Relaxed surfaces of BiCu3S4 (Pmn21)

Miller indices refer to the conventional cell with roughly a = 7.7 Å, b = 6.6 Å, c = 6.5 Å. A slab's termination, or an adsorbate's site, needn't be the most stable one. Unless it was free, the lattice is the bulk crystal's, which may come from another functional.

A (010) slab with O2H added as an adsorbate (Bi4Cu12HO2S16), relaxed in r2SCAN with the first 16 atoms held:
35
Lattice="6.4365 0 0 0 7.6436 0 0 0 25.6339" pbc="T T F"
S 0.969 2.084 5.964
S 0.969 5.559 5.964
Cu 3.05 1.971 6.589
Cu 3.05 5.673 6.589
S 4.242 3.822 6.858
Cu 0.097 3.822 7.134
Bi 0.069 0 7.176
S 3.819 0 7.182
Cu 3.27 0 9.399
S 0.511 3.822 9.358
Bi 3.245 3.822 9.363
S 1.018 0 9.645
Cu 0.064 1.906 10.473
Cu 0.064 5.738 10.473
S 4.238 1.701 10.588
S 4.238 5.942 10.588
S 1.033 2.069 12.546
S 0.995 5.646 12.559
Cu 3.275 5.695 12.65
Cu 3.322 1.906 12.676
S 4.242 3.82 13.462
Cu 0.056 3.863 13.626
S 3.843 7.602 13.712
Bi 0.126 0.056 14.007
S 0.769 3.881 15.75
Cu 3.677 7.369 15.981
Bi 3.518 3.633 16.11
S 1.471 7.467 16.543
S 5.024 1.512 16.606
Cu 0.128 5.76 16.666
Cu 0.711 1.911 16.961
S 4.474 5.732 17.286
O 2.206 2.647 17.89
H 3.636 1.531 18.442
O 2.812 1.832 18.884

A (010) slab with O2H added as an adsorbate (Bi4Cu12HO2S16), relaxed in r2SCAN with the first 16 atoms held:
35
Lattice="6.4365 0 0 0 7.6436 0 0 0 25.6339" pbc="T T F"
S 0.969 2.084 5.964
S 0.969 5.559 5.964
Cu 3.05 1.971 6.589
Cu 3.05 5.673 6.589
S 4.242 3.822 6.858
Cu 0.097 3.822 7.134
Bi 0.069 0 7.176
S 3.819 0 7.182
Cu 3.27 0 9.399
S 0.511 3.822 9.358
Bi 3.245 3.822 9.363
S 1.018 0 9.645
Cu 0.064 1.906 10.473
Cu 0.064 5.738 10.473
S 4.238 1.701 10.588
S 4.238 5.942 10.588
S 1.055 2.102 12.514
S 1.025 5.55 12.551
Cu 3.306 1.904 12.666
Cu 3.284 5.788 12.676
S 4.233 3.857 13.475
Cu 0.083 3.794 13.679
Bi 0.098 0.003 13.827
S 3.808 0.027 13.845
Bi 3.42 3.351 15.88
S 0.782 3.673 15.877
Cu 3.442 7.472 16.098
S 1.144 7.47 16.315
Cu 6.358 5.642 16.502
Cu 6.405 1.753 16.629
S 4.211 5.505 16.968
S 4.521 1.187 17.604
O 5.197 0.186 18.819
H 3.991 6.428 19.139
O 4.152 7.264 19.622
